Relaxed point defects in Ac2NaSbO6 (P21/c)

Each is one defect in a periodic cell, named by the atoms that it adds and removes. Nearby atoms may have rearranged, and its site needn't be the most stable one. Unless it was free, the lattice is the bulk crystal's, which may come from another functional.

One O vacancy (Ac16Na8O47Sb8), relaxed in r2SCAN:
79
Lattice="-11.6771 0 0.0096 -5.8342 5.9856 -8.2872 -11.6684 0 -16.5745" pbc="T T T"
Na -17.532 5.975 -24.837
Ac -26.323 5.717 -22.79
Ac -20.523 5.726 -22.772
O -22.291 4.352 -21.165
O -16.435 4.362 -21.172
Na -20.426 3.006 -20.726
Na -14.628 3.017 -20.698
Sb -17.5 5.972 -20.7
O -24.94 4.855 -20.327
O -19.1 4.864 -20.326
O -22.793 5.724 -18.77
O -16.96 5.796 -18.801
Ac -23.426 3.206 -18.716
Ac -17.642 3.29 -18.56
O -20.992 2.789 -18.536
O -15.131 2.843 -18.462
O -13.468 4.614 -16.976
O -19.297 4.687 -17.04
O -12.997 1.863 -16.946
O -18.969 1.954 -16.855
Sb -14.581 3.001 -16.557
Na -17.545 0.035 -16.542
Sb -20.605 3.141 -16.52
O -16.161 4.142 -16.162
O -21.571 1.326 -16.056
O -15.682 1.375 -16.148
O -14.04 3.149 -14.643
O -19.881 3.278 -14.556
Ac -17.512 2.747 -14.501
Ac -14.655 5.689 -14.452
Ac -11.614 2.638 -14.443
Ac -20.4 5.762 -14.399
O -18.036 0.226 -14.301
O -12.237 0.195 -14.314
O -10.076 1.122 -12.805
O -16.451 4.344 -12.813
O -10.638 4.337 -12.827
O -15.9 1.112 -12.738
Sb -17.506 0.001 -12.392
Na -14.602 2.999 -12.405
Na -8.759 2.996 -12.387
O -12.713 1.653 -12.003
O -19.115 4.892 -12.027
O -13.312 4.901 -12.049
O -18.575 1.619 -11.914
O -11.191 5.82 -10.488
O -16.997 5.857 -10.489
Ac -14.514 0.293 -10.354
Ac -8.681 0.264 -10.337
Ac -17.568 3.305 -10.32
Ac -11.752 3.301 -10.329
O -15.106 2.806 -10.17
O -9.31 2.784 -10.174
O -7.703 4.634 -8.737
O -12.966 1.904 -8.614
O -7.15 1.887 -8.642
O -13.556 4.646 -8.648
Na -11.648 0.025 -8.282
Na -5.854 0.047 -8.297
Sb -14.603 2.98 -8.258
Sb -8.759 3.001 -8.276
O -16.234 4.068 -7.917
O -10.367 4.128 -7.918
O -15.635 1.305 -7.846
O -9.808 1.367 -7.809
O -8.221 3.218 -6.373
O -14.098 3.142 -6.345
Ac -11.618 2.715 -6.228
Ac -5.784 2.708 -6.191
O -6.347 0.17 -6.054
O -12.154 0.168 -6.039
O -10.082 1.136 -4.491
O -4.228 1.098 -4.464
Sb -11.664 0.004 -4.114
Sb -5.856 0.001 -4.127
O -12.782 1.632 -3.756
O -6.895 1.66 -3.717
Ac -2.897 0.302 -2.054
Ac -8.704 0.354 -2.005
